Relaxed surfaces of BaSrRuNbO6 (P63/mmc)

Miller indices refer to the conventional cell with roughly a = 5.7 Å, c = 18.7 Å. A slab's termination, or an adsorbate's site, needn't be the most stable one. Unless it was free, the lattice is the bulk crystal's, which may come from another functional.

A (10-13) slab (12 Ba, 12 Nb, 72 O, 12 Ru and 12 Sr atoms), relaxed in r2SCAN with the first 40 atoms held:
120
Lattice="5.6998 0 0 2.8499 23.9267 0 0 0 27.0294" pbc="T T F"
O 5.7 21.64 11.777
Sr 2.85 21.991 12.021
O 4.297 15.497 12.158
O 7.102 15.497 12.158
Nb 5.7 19.781 12.374
O 1.438 0.131 12.592
O 4.262 0.131 12.592
Ru 2.85 1.584 12.7
O 1.403 3.041 12.784
O 4.297 3.041 12.784
Nb 5.7 4.399 12.823
O 1.425 5.853 12.922
O 4.275 5.853 12.922
Ba 2.85 17.817 12.922
O 5.7 17.817 12.922
Nb 2.85 7.308 13.02
O 1.447 8.666 13.059
O 4.252 8.666 13.059
Ru 5.7 10.123 13.143
O 1.412 11.576 13.251
O 4.288 11.576 13.251
Nb 5.7 15.853 13.469
O 4.297 20.136 13.685
O 7.102 20.136 13.685
Sr 2.85 13.642 13.822
O 5.7 13.994 14.066
Sr 5.7 1.17 14.468
O 2.85 22.516 14.549
Ba 5.7 22.525 14.537
Ru 5.7 12.02 14.638
O 2.85 1.489 14.753
Ba 2.85 4.326 14.86
O 5.7 4.326 14.86
O 4.275 16.289 14.86
O 7.125 16.289 14.86
O 2.85 7.162 14.968
Ru 2.85 20.558 15.082
Ba 2.85 10.053 15.183
O 5.7 10.062 15.171
Sr 5.7 7.482 15.252
O 2.85 23.634 7.097
Sr 2.85 1.603 8.239
O 4.3 18.411 8.437
O 7.1 18.411 8.437
Nb 2.85 22.752 8.645
O 2.85 20.882 8.722
O 1.346 3.276 8.796
O 4.354 3.276 8.796
Ru 5.7 4.64 8.897
O 1.487 6.107 8.944
O 4.213 6.107 8.944
Ba 5.7 20.474 8.948
O 1.415 8.876 8.978
O 4.285 8.876 8.978
Nb 2.85 7.456 9.066
Nb 5.7 10.328 9.248
O 1.408 11.632 9.211
O 4.292 11.632 9.211
Ru 2.85 13.096 9.303
O 4.192 14.556 9.391
O 7.207 14.556 9.391
Sr 5.7 16.571 9.407
Nb 2.85 18.666 9.52
O 4.31 23.312 9.675
O 7.09 23.312 9.675
O 2.85 16.969 10.317
Sr 2.85 4.34 10.468
O 2.85 1.659 10.677
Ba 5.7 1.756 10.672
Ru 2.85 15.032 10.77
O 5.7 4.573 10.873
Ba 5.7 7.335 10.914
O 2.85 7.44 10.976
O 4.256 19.454 11.013
O 7.144 19.454 11.013
O 5.7 10.15 11.095
Ba 5.7 13.161 11.214
Ru 5.7 23.629 11.194
Sr 2.85 10.507 11.326
O 2.85 13.037 11.25
O 2.85 18.601 15.627
Sr 5.7 18.765 15.57
O 4.238 12.408 15.963
O 7.161 12.408 15.963
Nb 2.85 16.751 16.26
O 4.263 20.947 16.517
O 7.137 20.947 16.517
Ru 2.85 22.42 16.63
Nb 2.85 1.301 16.75
O 4.299 23.893 16.73
O 7.101 23.893 16.73
O 1.416 2.796 16.783
O 4.284 2.796 16.783
O 2.85 14.845 16.813
Nb 5.7 4.189 16.898
O 1.409 5.553 16.946
O 4.291 5.553 16.946
Ba 5.7 14.796 17.018
Ru 2.85 6.968 17.073
O 1.324 8.342 17.334
O 4.376 8.342 17.334
Nb 2.85 12.949 17.505
O 4.345 17.247 17.489
O 7.054 17.247 17.489
Sr 5.7 11.213 17.693
O 2.85 10.794 18.035
Sr 5.7 22.064 18.159
Ru 2.85 8.979 18.362
Ba 2.85 19.642 18.376
Sr 2.85 4.143 18.605
O 4.305 13.086 18.574
O 7.095 13.086 18.574
Ru 5.7 18.14 18.605
O 2.85 22.399 18.645
O 2.85 1.524 18.691
Ba 5.7 1.113 18.774
O 5.7 4.088 18.856
O 2.85 6.889 19.083
Ba 5.7 6.886 19.068
O 5.7 19.789 19.297

A (11-22) slab (16 Ba, 16 Nb, 96 O, 16 Ru and 16 Sr atoms), relaxed in r2SCAN with the first 68 atoms held:
160
Lattice="9.8723 0 0 0 19.6388 0 0 0 28.0615" pbc="T T F"
O 8.201 0.542 11.969
O 5.772 5.549 12.023
O 0.836 5.562 11.98
O 6.607 10.361 11.969
O 4.101 15.382 11.98
O 9.037 15.369 12.023
Sr 3.291 0.95 12.093
Sr 1.645 10.77 12.093
Ru 0 1.686 12.317
Ru 4.936 11.506 12.317
O 1.63 2.842 12.667
Ba 6.582 2.842 12.667
O 2.468 7.752 12.667
O 7.404 7.752 12.667
O 3.306 12.661 12.667
Ba 8.227 12.661 12.667
O 2.468 17.571 12.667
O 7.404 17.571 12.667
Ru 0 3.998 13.018
Ru 4.936 13.817 13.018
Sr 3.291 4.733 13.241
Sr 1.645 14.553 13.241
O 5.772 0.134 13.312
O 9.037 9.954 13.312
O 0.836 0.121 13.354
O 8.201 5.142 13.365
O 4.101 9.941 13.354
O 6.607 14.962 13.365
Nb 6.582 6.186 13.681
Nb 8.227 16.005 13.681
O 4.121 2.425 14.043
O 9.057 2.432 14.018
Ba 0 7.338 14.031
O 4.936 7.338 14.031
O 0.815 12.244 14.043
O 5.751 12.252 14.018
O 0 17.157 14.031
Ba 4.936 17.157 14.031
Nb 3.291 8.49 14.38
Nb 1.645 18.309 14.38
O 0.836 4.722 14.75
O 5.772 4.735 14.707
O 1.671 9.534 14.697
O 4.101 14.542 14.75
O 9.037 14.555 14.707
O 3.265 19.353 14.697
Sr 8.227 0.123 14.821
Sr 6.582 9.943 14.821
Ru 4.936 0.859 15.044
Ru 0 10.679 15.044
Ba 1.645 2.015 15.394
O 6.566 2.015 15.394
O 2.468 6.924 15.394
O 7.404 6.924 15.394
Ba 3.291 11.834 15.394
O 8.242 11.834 15.394
O 2.468 16.744 15.394
O 7.404 16.744 15.394
Ru 4.936 3.17 15.745
Ru 0 12.99 15.745
Sr 8.227 3.906 15.968
O 4.101 9.127 16.039
Sr 6.582 13.726 15.968
O 0.836 18.946 16.039
O 3.265 4.315 16.092
O 9.037 9.114 16.082
O 1.671 14.135 16.092
O 5.772 18.933 16.082
O 0.25 0.717 8.061
O 4.462 11.795 8.337
O 4.354 8.97 8.358
O 4.07 4.052 8.605
O 1.52 10.992 8.644
O 0.966 13.894 8.626
Ba 9.835 8.772 8.661
Ba 5.094 18.556 8.687
O 3.32 1.268 8.874
Nb 3.41 10.367 8.918
Nb 1.71 0.338 9.078
Ru 4.951 2.525 9.41
O 0.617 6.352 9.442
Ru 0.129 12.294 9.422
O 4.387 16.21 9.476
Sr 8.158 1.745 9.611
Sr 6.653 11.571 9.611
O 2.297 18.247 9.571
Ba 3.276 13.619 9.802
O 6.595 3.65 9.853
Ba 1.768 3.885 9.894
O 8.295 13.422 9.87
O 7.531 8.374 10.03
O 2.228 8.666 10.019
O 7.222 18.085 10.074
Ru 0.048 14.553 10.237
Ru 4.925 4.743 10.265
O 5.893 0.876 10.413
O 9.051 10.667 10.454
O 1.04 0.953 10.685
O 3.281 5.952 10.665
O 3.927 10.703 10.717
O 1.672 15.753 10.699
Sr 8.351 5.85 10.832
Sr 6.611 15.504 10.787
Nb 1.688 7.065 10.916
Nb 3.289 16.764 10.964
Ba 4.954 8.154 11.122
O 4.184 3.137 11.225
O 9.121 3.266 11.215
O 0.709 12.959 11.222
O 5.731 13.107 11.237
O 4.718 18.207 11.291
O 9.849 8.128 11.4
Ba 9.819 17.905 11.35
Nb 8.232 9.263 11.607
Nb 6.572 19.107 11.63
Nb 1.598 5.428 16.572
Nb 3.316 15.234 16.571
O 4.908 16.394 16.629
O 9.783 6.47 16.73
Ba 4.9 6.564 16.708
O 4.186 1.599 16.818
O 9.168 1.658 16.813
O 0.763 11.401 16.805
O 5.608 11.462 16.81
Ba 0.004 16.343 16.899
Nb 8.252 7.725 17.234
Sr 1.559 8.848 17.349
O 6.584 8.77 17.346
O 8.96 13.806 17.314
Nb 6.566 17.363 17.282
Sr 3.452 18.528 17.333
O 5.911 3.956 17.357
O 8.224 18.544 17.389
O 4.066 13.723 17.524
O 0.923 3.912 17.572
Ru 9.839 0.076 17.795
Ru 4.944 9.912 17.813
O 2.506 6.315 17.931
O 2.482 16.133 17.945
O 7.275 15.816 18.012
Ba 6.651 0.956 18.204
O 1.633 1.227 18.162
O 3.313 11.007 18.206
O 7.178 6.268 18.35
Sr 3.267 3.247 18.445
Ba 8.154 10.917 18.353
Ru 9.867 2.324 18.541
Ru 4.998 12.192 18.537
Sr 1.665 12.99 18.501
O 9.218 8.466 18.596
O 5.614 18.256 18.603
O 8.181 3.428 18.943
Nb 6.7 4.533 18.941
O 6.582 13.265 18.895
Nb 8.377 14.203 19.075
O 8.976 0.804 19.396
O 5.779 10.603 19.417
O 9.468 15.551 19.506
O 9.368 12.764 19.735
O 5.27 4.113 19.974

A (11-23) slab (16 Ba, 16 Nb, 96 O, 16 Ru and 16 Sr atoms), relaxed in r2SCAN with the first 71 atoms held:
160
Lattice="9.8723 0 0 4.9361 20.6468 0 0 0 28.4364" pbc="T T F"
Sr 3.291 0.117 11.948
Ru 9.872 13.929 11.969
Ba 4.936 7.373 12.118
O 9.872 7.373 12.118
O 7.404 17.697 12.118
O 12.34 17.697 12.118
Ru 9.872 0.817 12.266
Sr 6.582 14.629 12.288
O 10.708 4.704 12.444
O 5.772 4.685 12.485
O 11.543 15.018 12.465
Nb 8.227 8.469 12.616
O 1.63 1.916 12.766
Ba 6.582 1.916 12.766
O 5.751 12.234 12.778
O 10.687 12.245 12.754
Nb 13.163 16.011 12.916
O 10.708 19.794 13.047
O 6.607 9.462 13.068
O 5.772 19.776 13.088
Sr 11.518 9.851 13.245
Ru 9.872 3.016 13.266
O 2.468 6.783 13.415
O 7.404 6.783 13.415
O 4.936 17.107 13.415
Ba 9.872 17.107 13.415
Sr 3.291 3.716 13.585
Ru 4.936 10.551 13.563
O 4.101 14.437 13.741
O 8.201 4.104 13.762
O 9.037 14.419 13.782
Nb 6.582 18.202 13.913
O 4.121 1.321 14.075
O 9.057 1.332 14.051
O 3.306 11.65 14.063
Ba 8.227 11.65 14.063
Nb 6.582 5.097 14.213
O 9.037 8.881 14.345
O 4.101 8.862 14.385
O 8.201 19.195 14.365
Sr 13.163 19.584 14.542
Ru 4.936 12.749 14.563
O 4.936 6.193 14.712
Ba 9.872 6.193 14.712
O 7.404 16.516 14.712
O 12.34 16.516 14.712
Sr 11.518 13.449 14.882
Ru 9.872 20.284 14.86
O 5.772 3.524 15.038
O 10.708 3.505 15.079
O 6.607 13.838 15.059
Nb 3.291 7.289 15.21
O 5.751 11.065 15.348
Ba 1.645 0.736 15.36
O 6.566 0.736 15.36
O 10.687 11.054 15.372
Nb 8.227 14.831 15.51
O 5.772 18.614 15.642
O 11.543 8.282 15.662
O 10.708 18.596 15.682
Sr 6.582 8.67 15.839
Ru 4.936 1.836 15.86
O 2.468 5.603 16.009
O 7.404 5.603 16.009
Ba 4.936 15.926 16.009
O 9.872 15.926 16.009
Sr 8.227 2.536 16.179
Ru 9.872 9.37 16.157
O 9.037 13.257 16.335
O 3.265 2.924 16.356
O 4.101 13.239 16.376
O 0.257 0.185 7.998
O 3.206 1.02 8.896
O 4.148 3.672 8.88
Nb 6.718 20.477 8.937
O 4.673 10.084 9.186
O 7.315 18.728 9.354
Sr 8.156 1.203 9.571
Ru 4.944 2.019 9.551
Ba 9.667 8.267 9.624
O 6.762 16.152 9.871
O 10.469 5.815 10.02
O 6.619 3.093 10.081
Ba 1.857 3.203 10.081
O 11.509 10.67 10.071
Nb 3.205 9.662 10.163
O 10.736 13.375 10.215
O 5.893 0.227 10.35
O 2.537 7.913 10.522
Nb 8.174 17.081 10.476
O 1.078 0.306 10.585
Ru 4.947 4.135 10.632
Ba 4.897 17.949 10.75
O 9.918 18.276 10.714
O 7.454 7.941 10.855
Sr 6.663 10.826 10.903
Ru 9.913 11.805 10.893
O 3.259 5.227 11.205
O 9.031 15.614 11.209
Sr 8.227 4.975 11.299
O 4.246 15.512 11.319
O 4.198 2.357 11.414
O 9.12 2.524 11.369
Nb 11.379 19.343 11.387
O 8.225 12.744 11.469
Ba 3.144 13.044 11.45
O 13.184 20.228 11.477
Nb 1.635 6.186 11.606
O 9.071 10.002 11.681
O 3.905 10.086 11.817
Ba 3.254 10.566 16.631
Nb 11.529 16.998 16.604
O 4.179 0.101 16.677
O 9.187 0.156 16.689
O 8.225 10.422 16.726
O 9.03 7.712 16.8
O 4.109 7.727 16.942
O 13.163 18.045 16.925
Sr 8.354 18.093 16.857
Nb 1.615 3.979 16.988
O 9.909 5.135 17.223
Ru 9.857 11.587 17.183
O 7.52 15.462 17.182
O 12.268 15.344 17.293
O 5.862 2.479 17.5
Ba 4.942 5.045 17.494
O 11.519 12.63 17.455
Ru 4.926 19.15 17.507
Sr 6.508 12.867 17.633
O 0.86 2.337 17.696
Nb 8.251 6.069 17.947
O 10.636 9.862 17.983
O 6.556 20.213 18.021
O 6.596 7.272 18.129
O 10.492 17.49 18.111
Sr 11.394 7.197 18.197
Ba 11.58 20.022 18.176
Nb 3.339 13.78 18.276
Ru 9.806 0.684 18.489
O 7.516 4.474 18.548
O 2.463 4.638 18.472
O 4.906 14.651 18.533
Sr 3.269 1.497 18.572
Ru 4.979 8.311 18.654
Ba 9.889 14.727 18.656
O 3.979 11.972 18.831
O 9.269 12.116 18.928
O 8.225 1.728 18.964
Ba 8.178 9.386 19.246
O 13.949 19.651 19.178
Nb 6.434 2.603 19.302
O 9.196 6.878 19.319
O 3.363 9.313 19.252
Ru 5.036 10.436 19.605
O 5.461 1.074 19.744
Sr 11.639 11.406 19.736
O 6.448 11.515 19.672
O 12.085 13.865 19.765
O 5.312 3.844 19.929
O 5.675 8.843 20.39

A (10-11) slab (12 Ba, 12 Nb, 72 O, 12 Ru and 12 Sr atoms), relaxed in r2SCAN with the first 49 atoms held:
120
Lattice="5.6998 0 0 2.8499 19.4309 0 0 0 29.9053" pbc="T T F"
O 1.438 3.083 12.457
O 4.262 3.083 12.457
O 2.85 0.541 12.674
Sr 5.7 0.961 12.758
Ba 2.85 7.835 12.862
O 5.7 7.835 12.862
O 4.275 17.55 12.862
O 7.125 17.55 12.862
Sr 5.7 14.709 12.966
O 2.85 15.128 13.05
O 4.262 12.586 13.267
O 7.138 12.586 13.267
Ru 2.85 11.211 13.749
Sr 5.7 4.784 13.762
O 2.85 5.191 13.896
Nb 5.7 18.505 13.964
O 4.297 9.842 14.253
O 7.102 9.842 14.253
Ru 2.85 13.547 14.362
Nb 5.7 8.581 14.759
Ba 2.85 2.454 14.851
O 5.7 2.45 14.866
O 4.297 19.355 15.024
O 7.102 19.355 15.024
O 1.425 7.208 15.249
O 4.275 7.208 15.249
Ba 2.85 16.923 15.249
O 5.7 16.923 15.249
O 4.297 14.491 15.474
O 7.102 14.491 15.474
O 2.85 11.965 15.632
Ba 5.7 11.961 15.647
Nb 2.85 5.834 15.739
Ru 5.7 0.868 16.136
O 1.447 4.574 16.245
O 4.252 4.574 16.245
Nb 5.7 15.341 16.535
O 5.7 9.224 16.603
Ru 5.7 3.204 16.75
Sr 2.85 9.631 16.736
O 1.412 1.829 17.231
O 4.288 1.829 17.231
O 2.85 18.718 17.448
Sr 5.7 19.137 17.532
O 2.85 6.581 17.636
Ba 5.7 6.581 17.636
O 4.275 16.296 17.636
O 7.125 16.296 17.636
Sr 2.85 13.455 17.741
O 5.7 1.967 8.028
Ba 5.7 8.926 8.147
Sr 2.85 1.469 8.179
O 4.242 18.857 8.163
O 7.158 18.857 8.163
O 2.85 8.681 8.285
Sr 2.85 16.446 8.399
O 5.7 16.274 8.471
O 4.345 13.811 8.554
O 7.055 13.811 8.554
Nb 5.7 0.334 8.983
Ru 5.7 12.452 8.977
O 5.7 6.467 9.111
O 4.309 10.956 9.348
O 7.091 10.956 9.348
Sr 2.85 6.4 9.422
Ru 5.7 14.809 9.547
Nb 2.85 9.822 9.847
O 2.85 3.73 10.006
Ba 5.7 3.606 10.113
O 1.427 1.163 10.311
O 4.273 1.163 10.311
Ba 5.7 18.155 10.382
O 1.409 8.412 10.522
O 4.291 8.412 10.522
O 2.85 18.058 10.457
O 4.246 15.679 10.727
O 7.153 15.679 10.727
O 5.7 13.082 10.808
Ba 2.85 13.193 10.757
Nb 5.7 7.072 10.974
Ru 2.85 2.111 11.354
O 1.409 5.814 11.486
O 4.29 5.814 11.486
O 2.85 10.484 11.775
Nb 2.85 16.613 11.758
Ru 2.85 4.445 11.964
Sr 5.7 10.791 11.959
O 5.7 13.919 17.956
O 4.291 11.388 18.12
O 7.109 11.388 18.12
Sr 2.85 3.537 18.442
Ru 5.7 9.966 18.514
O 5.7 3.995 18.641
Nb 2.85 17.363 18.73
O 1.455 8.595 18.959
O 4.244 8.595 18.959
Ru 5.7 12.254 19.307
Nb 2.85 7.317 19.635
O 2.85 1.308 19.653
O 4.308 18.139 19.72
O 7.091 18.139 19.72
Ba 5.7 1.179 19.872
Ba 5.7 15.81 19.941
O 1.333 6.117 20.158
O 4.366 6.117 20.158
O 2.85 15.812 20.227
Ba 2.85 10.675 20.348
Nb 5.7 4.543 20.41
O 5.7 10.562 20.467
O 4.356 13.162 20.559
O 7.043 13.162 20.559
Ru 5.7 19.208 20.898
O 1.418 3.472 20.988
O 4.282 3.472 20.988
Sr 5.7 8.168 21.04
Nb 2.85 14.107 20.97
O 2.85 8.23 21.279
Ru 2.85 2.088 21.479
O 1.512 0.709 21.935
O 4.188 0.709 21.935
